Relaxed structures from a DFT study of these cases:
- bis(ethylcyclopentadienyl)ruthenium adsorbed on a full inhibitor layer of 1,2,4-triazole (bound by triazole + OH* → C2H2N3* + H2O; 3.4 per nm²) on amorphous SiO2 with 4.1 OH per nm²
- the reaction [C2H2N3]* + Ru(EtCp)2 → EtCp* + [C2H2N3]Ru(EtCp) (Ru(EtCp)2 = bis(ethylcyclopentadienyl)ruthenium) at a full inhibitor layer of 1,2,4-triazole (bound by triazole + OH* → C2H2N3* + H2O; 3.4 per nm²) on amorphous SiO2 with 4.1 OH per nm²
- the reaction O-H* + Ru(EtCp)2 → O-Ru(EtCp)* + EtCpH (Ru(EtCp)2 = bis(ethylcyclopentadienyl)ruthenium) at a full inhibitor layer of 1,2,4-triazole (bound by triazole + OH* → C2H2N3* + H2O; 3.4 per nm²) on amorphous SiO2 with 4.1 OH per nm²
- bis(ethylcyclopentadienyl)ruthenium adsorbed on a full inhibitor layer of 1,2,4-triazole (bound by triazole + OH* → C2H2N3* + H2O; 3.4 per nm²), less one molecule per cell, on amorphous SiO2 with 4.1 OH per nm²
- the reaction O-H* + Ru(EtCp)2 → O-Ru(EtCp)* + EtCpH (Ru(EtCp)2 = bis(ethylcyclopentadienyl)ruthenium) at a full inhibitor layer of 1,2,4-triazole (bound by triazole + OH* → C2H2N3* + H2O; 3.4 per nm²), less one molecule per cell, on amorphous SiO2 with 4.1 OH per nm²
- the reaction [C2H2N3]* + Ru(EtCp)2 → EtCp* + [C2H2N3]Ru(EtCp) (Ru(EtCp)2 = bis(ethylcyclopentadienyl)ruthenium) at a full inhibitor layer of 1,2,4-triazole (bound by triazole + OH* → C2H2N3* + H2O; 3.4 per nm²), less one molecule per cell, on amorphous SiO2 with 4.1 OH per nm²

They can include metastable forms and reference structures, such as a clean host or a free molecule. Learned potentials proposed many of the starting structures, and made any amorphous part.

A slab (C22H34N12O56RuSi29), relaxed in r2SCAN+rVV10 with the first 34 atoms held:
154
Lattice="12.0481 0 0 -0.1842 12.0409 0 0 0 30" pbc="T T F"
H 6.495 8.504 6
H 1.397 2.37 6.221
H 5.891 4.253 6.189
H 11.44 11.547 6.236
O 0.269 11.591 6.618
O 0.771 2.226 6.933
O 8.161 3.645 7.092
H 10.633 4.226 7.212
Si 6.606 3.958 7.436
Si 6.571 8.685 7.449
Si 0.771 0.764 7.654
O 7.192 10.182 7.744
H 2.94 4.14 7.884
Si 9.444 3.98 8.027
O 5.941 2.668 8.148
O 7.549 7.546 8.092
O 5.076 8.57 8.086
O 2.237 0.405 8.21
O 6.488 5.182 8.481
O 9.145 0.083 8.704
O 11.695 0.874 8.784
O 9.067 5.368 8.81
O 3.884 10.753 8.875
O 9.703 2.679 8.951
Si 7.654 6.183 8.968
Si 7.948 10.878 9.001
Si 3.326 0.06 9.346
Si 10.2 1.178 9.301
Si 4.285 9.267 9.312
O 8.806 9.659 9.647
O 2.968 8.441 9.835
O 6.863 11.426 10.101
O 5.329 9.28 10.562
O 2.308 11.819 10.685
Si 3.009 4.302 9.328
O 3.033 5.897 9.466
O 4.475 1.158 9.659
Si 5.357 2.513 9.66
O 4.369 3.736 9.991
O 1.782 3.624 10.143
O 7.314 6.455 10.522
Si 2.86 7.025 10.576
O 6.534 2.621 10.779
O 10.338 1.106 10.904
Si 9.194 9.451 11.208
O 1.416 6.796 11.283
O 10.687 9.984 11.416
O 11.719 3.303 11.558
O 4.13 7.044 11.597
Si 1.289 3.335 11.662
O 9.013 7.947 11.746
Si 7.12 11.477 11.716
O 9.031 3.163 11.786
Si 10.456 2.369 11.928
Si 4.989 8.397 11.925
Si 7.589 2.445 11.993
Si 7.684 7.039 11.98
Si 1.98 0.317 12.112
O 7.93 0.867 12.075
O 8.181 10.343 12.094
O 1.952 1.944 12.191
O 0.301 11.826 12.273
O 6.42 7.936 12.525
O 1.719 4.584 12.639
Si 1.192 6.123 12.744
Si 11.418 10.605 12.711
O 5.917 11.278 12.799
O 4.027 9.268 12.898
O 8.015 5.882 13.033
O 2.737 11.645 13.217
O 11.723 6.108 13.338
O 0.252 9.362 13.253
O 10.781 1.797 13.397
O 7.01 2.806 13.471
O 1.928 7.197 13.737
O 10.324 11.232 13.74
Si 3.328 10.319 13.92
Si 1.124 8.511 14.311
Si 10.253 0.657 14.401
Si 5.883 11.374 14.435
O 9.135 4.073 14.579
Si 8.514 5.568 14.555
O 8.778 1.136 14.821
Si 7.406 1.972 14.821
O 2.24 9.542 14.841
O 6.254 0.826 14.94
Si 11.309 6.514 14.87
O 9.725 6.624 14.944
O 4.469 10.815 14.939
N 6.978 10.249 15.241
H 9.819 3.947 15.297
O 0.031 7.876 15.339
H 5.695 8.53 15.375
O 7.328 5.79 15.615
C 6.65 8.981 15.587
N 0.516 0.507 15.714
N 8.258 10.491 15.674
N 11.204 0.626 15.862
N 11.912 5.332 16.019
H 7.418 6.662 16.076
N 7.646 8.394 16.209
C 8.608 9.355 16.234
N 7.209 2.831 16.322
N 11.223 4.175 16.281
H 5.125 3.318 16.439
H 3.715 8.6 16.427
H 9.582 9.215 16.678
H 5.177 6.33 16.839
C 0.919 0.261 16.945
C 6.093 3.318 16.918
C 0.936 5.374 16.855
H 1.645 6.191 16.867
H 1.966 0.14 17.182
C 10.891 0.413 17.161
N 8.263 2.979 17.191
C 3.622 7.909 17.248
C 11.92 3.617 17.25
H 9.876 0.456 17.524
C 4.391 6.721 17.468
H 4.187 11.184 17.546
N 0.969 4.315 17.632
H 11.62 2.689 17.707
H 0.799 8.892 17.794
H 5.796 0.113 17.924
N 11.977 0.188 17.874
H 2.07 10.062 18.045
H 4.199 0.811 18.141
N 6.36 3.779 18.118
H 6.705 10.07 18.147
C 7.695 3.551 18.233
C 4.589 11.929 18.238
C 2.684 8.06 18.327
C 1.65 9.136 18.445
C 3.938 6.132 18.686
C 6.332 9.605 19.047
H 8.265 3.807 19.113
H 4.336 5.23 19.123
Ru 4.721 8.132 19.106
C 2.893 6.951 19.212
H 7.605 7.771 19.229
C 6.819 8.395 19.627
C 4.548 11.412 19.671
C 1.144 9.365 19.863
C 5.275 10.117 19.865
H 0.466 10.218 19.892
H 3.509 11.296 19.994
H 2.351 6.764 20.126
H 0.606 8.492 20.237
H 5.171 0.124 20.336
H 1.978 9.555 20.542
C 6.067 8.148 20.815
C 5.113 9.204 20.956
H 6.185 7.306 21.48
H 4.39 9.302 21.753

A slab (C22H34N12O56RuSi29), relaxed in r2SCAN+rVV10 with the first 34 atoms held:
154
Lattice="12.0481 0 0 -0.1842 12.0409 0 0 0 30" pbc="T T F"
H 6.495 8.504 6
H 1.397 2.37 6.221
H 5.891 4.253 6.189
H 11.44 11.547 6.236
O 0.269 11.591 6.618
O 0.771 2.226 6.933
O 8.161 3.645 7.092
H 10.633 4.226 7.212
Si 6.606 3.958 7.436
Si 6.571 8.685 7.449
Si 0.771 0.764 7.654
O 7.192 10.182 7.744
H 2.94 4.14 7.884
Si 9.444 3.98 8.027
O 5.941 2.668 8.148
O 7.549 7.546 8.092
O 5.076 8.57 8.086
O 2.237 0.405 8.21
O 6.488 5.182 8.481
O 9.145 0.083 8.704
O 11.695 0.874 8.784
O 9.067 5.368 8.81
O 3.884 10.753 8.875
O 9.703 2.679 8.951
Si 7.654 6.183 8.968
Si 7.948 10.878 9.001
Si 3.326 0.06 9.346
Si 10.2 1.178 9.301
Si 4.285 9.267 9.312
O 8.806 9.659 9.647
O 2.968 8.441 9.835
O 6.863 11.426 10.101
O 5.329 9.28 10.562
O 2.308 11.819 10.685
Si 3.01 4.302 9.329
O 3.036 5.897 9.469
O 4.476 1.157 9.659
Si 5.359 2.512 9.66
O 4.37 3.734 9.992
O 1.782 3.626 10.145
O 7.315 6.455 10.522
Si 2.859 7.026 10.578
O 6.536 2.621 10.78
O 10.337 1.103 10.904
Si 9.193 9.452 11.208
O 1.415 6.795 11.283
O 10.688 9.981 11.406
O 11.723 3.293 11.566
O 4.127 7.049 11.602
Si 1.292 3.334 11.664
O 9.014 7.947 11.748
Si 7.119 11.479 11.717
O 9.037 3.161 11.785
Si 10.457 2.361 11.933
Si 4.991 8.399 11.927
Si 7.593 2.447 11.992
Si 7.685 7.037 11.981
Si 1.978 0.319 12.109
O 7.931 0.867 12.077
O 8.177 10.342 12.094
O 1.962 1.946 12.194
O 0.292 11.845 12.255
O 6.421 7.934 12.527
O 1.718 4.583 12.642
Si 1.187 6.121 12.743
Si 11.424 10.611 12.693
O 5.912 11.29 12.798
O 4.036 9.274 12.904
O 8.018 5.878 13.03
O 0.285 9.38 13.219
O 2.723 11.64 13.217
O 11.717 6.107 13.334
O 10.775 1.785 13.403
O 7.02 2.814 13.472
O 1.922 7.194 13.738
O 10.321 11.223 13.718
Si 3.327 10.322 13.922
Si 1.125 8.52 14.294
Si 10.244 0.636 14.399
Si 5.871 11.391 14.434
O 9.154 4.072 14.572
Si 8.516 5.561 14.552
O 8.777 1.131 14.828
Si 7.41 1.977 14.821
O 2.25 9.531 14.844
O 6.247 0.843 14.939
Si 11.302 6.53 14.861
O 9.718 6.626 14.943
O 4.456 10.84 14.944
N 6.953 10.258 15.239
H 9.858 3.941 15.265
O 0.008 7.907 15.308
H 5.613 8.597 15.47
O 7.323 5.763 15.608
C 6.601 9.005 15.612
N 8.265 10.455 15.592
N 0.469 0.256 15.727
N 11.185 0.563 15.865
N 11.929 5.378 16.025
H 7.382 6.645 16.054
C 8.606 9.31 16.139
N 11.323 4.163 16.226
N 7.61 8.384 16.175
N 7.222 2.835 16.325
H 5.135 3.301 16.463
H 9.598 9.138 16.53
H 4.91 6.657 16.704
H 3.372 8.914 16.789
C 6.107 3.312 16.932
C 0.917 5.477 16.902
C 0.845 0.038 16.972
H 1.558 6.345 16.964
C 10.856 0.477 17.175
N 8.283 2.994 17.184
C -0.018 3.63 17.203
H 1.682 11.83 17.217
H 9.858 0.681 17.533
C 4.25 6.967 17.502
C 3.437 8.148 17.546
H 11.795 2.665 17.621
N 1.006 4.399 17.648
H 0.235 8.8 17.664
H 4.099 11.227 17.788
N 11.908 0.159 17.903
H 5.721 0.192 17.971
N 6.381 3.774 18.13
H 6.735 10.169 18.068
C 7.72 3.558 18.232
H 4.149 0.848 18.409
C 4.572 11.982 18.422
C 4.034 6.24 18.712
C 2.714 8.156 18.787
C 0.282 8.81 18.755
H 1.971 10.149 18.865
H 4.518 5.312 18.973
H 7.735 7.839 18.986
C 6.459 9.679 18.989
H 8.295 3.818 19.107
H -0.014 7.821 19.113
H 11.61 9.544 19.117
Ru 4.849 8.218 19.193
C 1.695 9.156 19.231
C 3.091 6.968 19.496
C 7 8.453 19.483
C 4.743 11.462 19.844
C 5.5 10.173 19.931
H 1.71 9.217 20.323
H 3.764 11.329 20.313
H 5.449 0.179 20.443
H 2.717 6.677 20.466
C 6.381 8.179 20.739
C 5.457 9.235 21.012
H 6.571 7.322 21.367
H 4.831 9.319 21.889

A slab (C22H34N12O56RuSi29), relaxed in r2SCAN+rVV10 with the first 34 atoms held:
154
Lattice="12.0481 0 0 -0.1842 12.0409 0 0 0 30" pbc="T T F"
H 6.495 8.504 6
H 1.397 2.37 6.221
H 5.891 4.253 6.189
H 11.44 11.547 6.236
O 0.269 11.591 6.618
O 0.771 2.226 6.933
O 8.161 3.645 7.092
H 10.633 4.226 7.212
Si 6.606 3.958 7.436
Si 6.571 8.685 7.449
Si 0.771 0.764 7.654
O 7.192 10.182 7.744
H 2.94 4.14 7.884
Si 9.444 3.98 8.027
O 5.941 2.668 8.148
O 7.549 7.546 8.092
O 5.076 8.57 8.086
O 2.237 0.405 8.21
O 6.488 5.182 8.481
O 9.145 0.083 8.704
O 11.695 0.874 8.784
O 9.067 5.368 8.81
O 3.884 10.753 8.875
O 9.703 2.679 8.951
Si 7.654 6.183 8.968
Si 7.948 10.878 9.001
Si 3.326 0.06 9.346
Si 10.2 1.178 9.301
Si 4.285 9.267 9.312
O 8.806 9.659 9.647
O 2.968 8.441 9.835
O 6.863 11.426 10.101
O 5.329 9.28 10.562
O 2.308 11.819 10.685
Si 3.01 4.302 9.329
O 3.036 5.897 9.469
O 4.476 1.157 9.659
Si 5.359 2.512 9.66
O 4.37 3.734 9.991
O 1.783 3.627 10.146
O 7.315 6.455 10.522
Si 2.859 7.026 10.578
O 6.537 2.621 10.779
O 10.336 1.104 10.904
Si 9.195 9.452 11.207
O 1.415 6.794 11.282
O 10.69 9.983 11.406
O 11.723 3.293 11.566
O 4.127 7.048 11.601
Si 1.291 3.334 11.665
O 9.015 7.948 11.747
Si 7.12 11.479 11.716
O 9.037 3.16 11.788
Si 10.457 2.361 11.934
Si 4.992 8.398 11.926
Si 7.592 2.447 11.992
Si 7.686 7.039 11.981
Si 1.979 0.319 12.109
O 7.93 0.868 12.079
O 8.178 10.342 12.093
O 1.961 1.946 12.194
O 0.294 11.843 12.262
O 6.421 7.935 12.526
O 1.716 4.584 12.644
Si 1.186 6.122 12.744
Si 11.421 10.613 12.697
O 5.913 11.287 12.797
O 4.036 9.274 12.902
O 8.019 5.881 13.032
O 0.276 9.379 13.228
O 2.728 11.642 13.217
O 11.717 6.109 13.338
O 10.776 1.787 13.405
O 7.016 2.817 13.469
O 1.921 7.197 13.735
O 10.312 11.227 13.714
Si 3.329 10.322 13.921
Si 1.125 8.521 14.297
Si 10.24 0.638 14.4
Si 5.874 11.39 14.433
O 9.15 4.08 14.578
Si 8.515 5.57 14.555
O 8.776 1.144 14.831
Si 7.405 1.982 14.82
O 2.25 9.533 14.841
O 6.247 0.843 14.935
Si 11.302 6.532 14.866
O 9.718 6.634 14.946
O 4.46 10.836 14.943
N 6.961 10.262 15.239
H 9.855 3.943 15.267
O 0.014 7.905 15.316
H 5.628 8.595 15.454
O 7.319 5.777 15.607
C 6.61 9.009 15.613
N 8.264 10.47 15.616
N 0.446 0.197 15.744
N 11.174 0.552 15.869
N 11.925 5.376 16.029
H 7.383 6.652 16.064
N 11.326 4.156 16.223
N 7.613 8.398 16.2
C 8.603 9.331 16.176
N 7.206 2.844 16.319
H 5.12 3.325 16.425
H 9.588 9.168 16.588
H 4.841 6.77 16.685
C 6.086 3.33 16.908
C 0.913 5.476 16.905
H 3.25 8.985 16.851
H 1.549 6.348 16.971
C 0.621 12.014 16.993
C 10.833 0.487 17.178
N 8.255 3.001 17.191
C -0.009 3.622 17.195
H 1.631 11.728 17.246
H 9.84 0.73 17.526
C 4.185 7.042 17.5
H 11.813 2.652 17.607
N 1.011 4.394 17.643
C 3.341 8.2 17.585
H 0.177 8.819 17.7
H 4.017 11.244 17.762
N 11.867 0.135 17.915
H 5.636 0.215 17.925
N 6.345 3.794 18.109
H 6.659 10.189 18.06
C 7.681 3.571 18.23
H 4.062 0.875 18.353
C 4.488 12.011 18.381
C 4.007 6.279 18.695
C 2.637 8.158 18.837
C 0.199 8.776 18.791
H 4.524 5.36 18.927
H 7.652 7.872 19.02
C 6.381 9.717 18.99
H 1.86 10.136 19.005
H 8.245 3.83 19.112
H -0.087 7.765 19.092
Ru 4.774 8.263 19.207
H 11.505 9.478 19.172
C 1.596 9.12 19.314
C 3.056 6.963 19.51
C 6.919 8.498 19.506
C 4.662 11.515 19.812
C 5.418 10.227 19.92
H 3.684 11.393 20.286
H 5.371 0.241 20.395
H 1.589 9.123 20.407
H 2.711 6.643 20.483
C 6.293 8.243 20.764
C 5.368 9.305 21.016
H 6.472 7.391 21.402
H 4.729 9.398 21.882

A slab (C22H34N12O56RuSi29), relaxed in r2SCAN+rVV10 with the first 34 atoms held:
154
Lattice="12.0481 0 0 -0.1842 12.0409 0 0 0 30" pbc="T T F"
H 6.495 8.504 6
H 1.397 2.37 6.221
H 5.891 4.253 6.189
H 11.44 11.547 6.235
O 0.269 11.591 6.618
O 0.771 2.226 6.933
O 8.161 3.645 7.092
H 10.633 4.226 7.212
Si 6.606 3.958 7.436
Si 6.571 8.685 7.449
Si 0.771 0.764 7.654
O 7.192 10.182 7.744
H 2.94 4.14 7.884
Si 9.444 3.98 8.027
O 5.941 2.668 8.148
O 7.549 7.546 8.092
O 5.076 8.57 8.086
O 2.237 0.405 8.21
O 6.488 5.182 8.481
O 9.145 0.083 8.704
O 11.695 0.874 8.784
O 9.067 5.368 8.81
O 3.884 10.753 8.875
O 9.703 2.679 8.951
Si 7.654 6.183 8.968
Si 7.948 10.878 9.001
Si 3.326 0.06 9.346
Si 10.2 1.178 9.301
Si 4.285 9.267 9.312
O 8.806 9.659 9.647
O 2.968 8.441 9.835
O 6.863 11.426 10.101
O 5.329 9.28 10.562
O 2.308 11.819 10.685
Si 3.002 4.313 9.33
O 2.989 5.905 9.487
O 4.47 1.168 9.662
Si 5.352 2.526 9.662
O 4.37 3.756 9.981
O 1.793 3.622 10.157
O 7.333 6.456 10.525
Si 2.835 7.037 10.599
O 6.511 2.659 10.803
O 10.314 1.089 10.903
Si 9.222 9.448 11.196
O 1.395 6.818 11.323
O 10.728 9.954 11.387
O 11.72 3.282 11.516
O 4.123 7.052 11.599
O 9.035 3.174 11.721
Si 1.284 3.334 11.669
Si 7.134 11.473 11.712
O 9.013 7.959 11.772
Si 10.447 2.376 11.896
Si 4.983 8.408 11.928
Si 7.595 2.478 11.99
Si 7.684 7.032 11.994
Si 1.992 0.325 12.116
O 7.868 0.887 12.082
O 8.256 10.394 12.076
O 1.975 1.957 12.209
O 0.288 11.884 12.217
O 6.43 7.966 12.502
O 1.64 4.595 12.663
Si 11.467 10.619 12.655
Si 1.105 6.134 12.774
O 5.961 11.159 12.8
O 4 9.271 12.89
O 7.97 5.884 13.061
O 0.381 9.426 13.162
O 2.71 11.62 13.235
O 10.761 1.822 13.373
O 11.631 6.138 13.367
O 7.153 2.867 13.507
O 10.373 11.214 13.708
O 1.845 7.18 13.791
H 3.927 3.893 13.947
Si 3.328 10.301 13.95
H 3.988 6.676 14.083
H 8.44 9.313 14.22
H 5.529 5.821 14.266
Si 1.1 8.549 14.307
Si 10.305 0.643 14.355
Si 5.881 11.389 14.416
O 9.275 4.132 14.539
Si 8.425 5.535 14.615
O 6.173 0.903 14.756
O 8.784 0.965 14.768
Si 7.454 1.901 14.789
C 4.799 6.441 14.783
C 4.164 3.517 14.944
Si 11.157 6.641 14.861
H 6.014 8.377 14.881
O 2.26 9.506 14.891
O 4.478 10.83 14.948
H 3.754 2.508 15.024
H 5.248 3.477 15.015
O 9.573 6.713 14.962
C 8.233 9.809 15.153
H 9.937 3.989 15.252
O -0.11 8.023 15.257
N 7.136 10.579 15.342
C 5.406 7.667 15.413
N 0.594 0.351 15.552
O 7.232 5.479 15.621
N 11.318 0.647 15.777
H 2.53 4.58 15.837
C 3.606 4.438 16.019
C 4.259 5.784 16.031
N 11.801 5.587 16.127
N 8.973 9.761 16.238
N 11.427 4.281 16.302
N 7.392 2.496 16.434
C 4.716 7.973 16.609
N 7.161 11.047 16.641
C 1.072 0.215 16.773
H 1.927 12.024 16.949
H 5.365 2.148 17.019
H 3.672 3.983 17.012
C 4.039 6.769 17.005
C 11.102 0.645 17.111
N 8.553 2.681 17.14
Ru 6.227 6.569 17.134
H 4.69 8.928 17.113
C 8.273 10.529 17.114
C 0.556 5.929 17.165
C 6.38 2.342 17.324
H 0.972 6.918 17.269
C -0.008 3.936 17.419
H 10.135 0.865 17.531
H 8.81 7.855 17.541
N 0.164 0.386 17.771
H 11.955 2.944 17.835
H 8.661 5.191 17.88
H 3.459 6.629 17.908
N 0.733 4.92 17.988
C 8.046 7.323 18.085
H 8.588 10.7 18.133
C 7.985 5.913 18.312
C 8.145 2.637 18.391
N 6.812 2.433 18.561
C 6.897 7.885 18.719
H 6.639 8.933 18.737
C 6.83 5.6 19.064
H 8.834 2.768 19.213
H 3.848 8.538 19.211
C 6.136 6.828 19.325
H 6.517 4.619 19.385
H 4.243 6.147 20.014
C 4.949 6.955 20.228
C 4.248 8.307 20.198
H 4.928 9.113 20.479
H 3.415 8.319 20.903
H 5.305 6.764 21.248

A slab (C15H24N12O56RuSi29), relaxed in r2SCAN+rVV10 with the first 34 atoms held:
137
Lattice="12.0481 0 0 -0.1842 12.0409 0 0 0 30" pbc="T T F"
H 6.495 8.504 6
H 1.397 2.37 6.221
H 5.891 4.253 6.189
H 11.44 11.547 6.235
O 0.269 11.591 6.618
O 0.771 2.226 6.933
O 8.161 3.645 7.092
H 10.633 4.226 7.212
Si 6.606 3.958 7.436
Si 6.571 8.685 7.449
Si 0.771 0.764 7.654
O 7.192 10.182 7.744
H 2.94 4.14 7.884
Si 9.444 3.98 8.027
O 5.941 2.668 8.148
O 7.549 7.546 8.092
O 5.076 8.57 8.086
O 2.237 0.405 8.21
O 6.488 5.182 8.481
O 9.145 0.083 8.704
O 11.695 0.874 8.784
O 9.067 5.368 8.81
O 3.884 10.753 8.875
O 9.703 2.679 8.951
Si 7.654 6.183 8.968
Si 7.948 10.878 9.001
Si 3.326 0.06 9.346
Si 10.2 1.178 9.301
Si 4.285 9.267 9.312
O 8.806 9.659 9.647
O 2.968 8.441 9.835
O 6.863 11.426 10.101
O 5.329 9.28 10.562
O 2.308 11.819 10.685
Si 2.999 4.309 9.329
O 2.994 5.902 9.474
O 4.47 1.166 9.662
Si 5.349 2.524 9.656
O 4.367 3.751 9.984
O 1.788 3.615 10.153
O 7.34 6.449 10.537
Si 2.849 7.03 10.591
O 6.526 2.654 10.775
O 10.318 1.095 10.907
Si 9.24 9.457 11.194
O 1.412 6.806 11.319
O 10.743 9.971 11.398
O 11.724 3.284 11.544
O 4.141 7.035 11.585
Si 1.294 3.331 11.671
Si 7.134 11.453 11.708
O 9.028 3.167 11.767
O 9.013 7.969 11.758
Si 10.449 2.373 11.91
Si 4.973 8.407 11.922
Si 7.578 2.468 11.983
Si 7.671 7.068 11.999
Si 2.016 0.313 12.13
O 7.842 0.875 12.101
O 8.28 10.405 12.073
O 1.968 1.945 12.208
O 0.331 11.834 12.307
O 6.418 7.998 12.512
O 1.688 4.584 12.657
Si 11.45 10.597 12.71
Si 1.174 6.131 12.782
O 3.951 9.255 12.848
O 5.96 11.078 12.768
O 7.946 5.987 13.14
O 0.278 9.353 13.247
O 2.785 11.653 13.24
O 10.741 1.833 13.399
O 11.716 6.127 13.408
O 7.069 2.852 13.48
O 10.331 11.236 13.714
O 1.94 7.191 13.766
Si 3.345 10.295 13.932
Si 1.144 8.52 14.329
H 8.339 9.034 14.283
Si 10.257 0.653 14.374
Si 5.913 11.276 14.39
O 6.124 0.802 14.686
Si 7.347 1.842 14.729
Si 8.34 5.915 14.744
O 8.746 1.042 14.794
O 8.907 4.391 14.933
Si 11.243 6.616 14.907
O 9.686 6.872 14.935
O 2.253 9.548 14.864
O 4.535 10.686 14.942
C 8.224 9.649 15.158
N 7.217 10.546 15.294
O 0.068 7.912 15.372
H 5.748 4.209 15.602
H 9.557 4.279 15.667
O 7.191 6.437 15.689
N 0.414 0.118 15.776
N 11.187 0.628 15.842
N 11.776 5.446 16.126
N 7.127 2.7 16.227
N 9.012 9.658 16.209
C 6.429 3.833 16.347
N 7.355 11.16 16.527
H 1.697 6.155 16.572
H 3.8 7.633 16.551
N 11.008 4.445 16.66
C 0.91 5.452 16.793
C 0.771 0.077 17.043
C 8.437 10.594 17.009
C 10.872 0.838 17.141
H 3.801 9.255 17.229
N 7.964 2.562 17.304
H 2.343 8.285 17.333
H 1.561 11.763 17.343
H 9.911 1.238 17.435
C 3.432 8.24 17.383
N 6.767 4.448 17.467
C 11.78 3.934 17.602
N 0.948 4.519 17.718
Ru 6.716 6.501 17.708
H 6.138 9.357 17.69
N 11.876 0.507 17.926
C 7.697 3.621 18.026
H 8.82 10.857 17.984
H 11.46 3.115 18.225
C 6.345 8.519 18.336
H 8.58 8.488 18.475
C 3.884 7.672 18.72
C 7.626 8.08 18.767
H 3.47 6.669 18.869
C 5.365 7.61 18.889
H 8.177 3.83 18.968
H 3.479 8.292 19.531
C 7.449 6.933 19.626
C 6.053 6.671 19.724
H 8.242 6.386 20.115
H 5.586 5.863 20.268

A slab (C22H34N12O56RuSi29), relaxed in r2SCAN+rVV10 with the first 34 atoms held:
154
Lattice="12.0481 0 0 -0.1842 12.0409 0 0 0 30" pbc="T T F"
H 6.495 8.504 6
H 1.397 2.37 6.221
H 5.891 4.253 6.189
H 11.44 11.547 6.236
O 0.269 11.591 6.618
O 0.771 2.226 6.933
O 8.161 3.645 7.092
H 10.633 4.226 7.212
Si 6.606 3.958 7.436
Si 6.571 8.685 7.449
Si 0.771 0.764 7.654
O 7.192 10.182 7.744
H 2.94 4.14 7.884
Si 9.444 3.98 8.027
O 5.941 2.668 8.148
O 7.549 7.546 8.092
O 5.076 8.57 8.086
O 2.237 0.405 8.21
O 6.488 5.182 8.481
O 9.145 0.083 8.704
O 11.695 0.874 8.784
O 9.067 5.368 8.81
O 3.884 10.753 8.875
O 9.703 2.679 8.951
Si 7.654 6.183 8.968
Si 7.948 10.878 9.001
Si 3.326 0.06 9.346
Si 10.2 1.178 9.301
Si 4.285 9.267 9.312
O 8.806 9.659 9.647
O 2.968 8.441 9.835
O 6.863 11.426 10.101
O 5.329 9.28 10.562
O 2.308 11.819 10.685
Si 3.005 4.301 9.33
O 2.98 5.891 9.495
O 4.475 1.163 9.664
Si 5.355 2.521 9.658
O 4.378 3.751 9.988
O 1.797 3.556 10.114
O 7.313 6.424 10.522
Si 2.808 7.033 10.599
O 6.552 2.636 10.767
O 10.351 1.083 10.902
Si 9.215 9.467 11.214
O 1.364 6.813 11.303
O 10.695 9.988 11.525
Si 1.315 3.336 11.648
O 11.736 3.302 11.551
O 4.105 7.05 11.595
O 9.015 7.953 11.699
Si 7.128 11.486 11.714
O 9.073 3.176 11.799
Si 10.49 2.351 11.896
Si 4.978 8.389 11.914
Si 7.61 2.46 11.972
Si 7.698 7.047 11.955
Si 1.991 0.289 12.133
O 7.94 0.882 12.07
O 8.186 10.352 12.094
O 1.906 1.918 12.199
O 0.353 11.722 12.417
O 6.419 7.926 12.489
O 1.757 4.605 12.572
Si 1.18 6.14 12.797
O 5.931 11.297 12.801
O 4.086 9.286 12.917
Si 11.401 10.549 12.873
O 8.043 5.942 13.052
O 2.83 11.675 13.196
O 10.752 1.825 13.395
O 7.098 2.879 13.454
O 11.811 6.096 13.547
O 0.097 9.271 13.515
H 9.479 3.956 13.746
O 2.024 7.251 13.667
O 10.283 11.266 13.842
Si 3.377 10.342 13.925
Si 1.192 8.454 14.402
H 6.829 8.566 14.401
Si 5.882 11.466 14.427
Si 10.252 0.709 14.453
H 0.177 3.234 14.558
O 9.27 4.263 14.636
Si 8.676 5.798 14.558
Si 7.395 2.028 14.816
O 9.897 6.82 14.789
O 2.274 9.58 14.812
O 6.196 0.945 14.873
O 8.771 1.192 14.883
O 4.499 10.862 14.96
C 0.859 3.73 15.23
Si 11.448 6.376 15.269
C 7.111 9.151 15.262
N 7.089 10.503 15.27
N 0.697 5.012 15.593
O 0.394 7.712 15.605
O 7.519 5.99 15.661
N 1.938 3.183 15.78
N 0.388 0.153 15.879
N 11.209 0.776 15.897
H 5.049 3.472 15.897
H 4.113 8.084 15.998
N 7.106 3.004 16.225
H 7.54 6.83 16.168
N 1.725 5.309 16.431
N 7.493 8.674 16.424
C 2.438 4.189 16.516
N 7.456 10.926 16.534
C 5.906 3.533 16.554
H 9.63 8.106 16.899
C 3.713 7.988 16.995
C 0.86 0.426 17.076
C 11.041 1.371 17.106
H 3.304 4.118 17.155
H 10.089 5.448 17.159
C 10.863 6.228 17.154
C 7.7 9.801 17.164
N 7.981 3.235 17.253
H 2.563 9.889 17.291
H 1.841 0.098 17.384
H 10.149 1.932 17.355
Ru 1.807 7.089 17.514
C 10.37 7.595 17.489
N 5.945 4.099 17.739
H 4.449 5.976 17.658
C 2.914 8.955 17.698
N 0.041 1.163 17.873
H 0.3 3.887 17.948
C 3.889 6.878 17.869
C 7.237 3.891 18.118
C 11.917 5.981 18.198
H 8.049 9.78 18.185
C 11.107 8.142 18.479
C 0.125 4.608 18.748
H 11.035 9.16 18.84
C 0.029 7.162 18.942
H 10.088 4.043 18.981
C 2.641 8.459 18.993
H 7.638 4.232 19.06
C 3.206 7.132 19.109
H 1.031 4.619 19.361
C 10.994 4.105 19.587
H 2.062 8.969 19.749
H 0.475 7.181 19.929
H 11.207 3.106 19.97
H 3.314 5.226 20.023
C 3.299 6.277 20.327
H 10.795 4.772 20.429
H 5.452 6.422 20.521
H 2.414 6.415 20.954
C 4.563 6.591 21.131
H 4.572 7.633 21.456
H 4.629 5.957 22.016
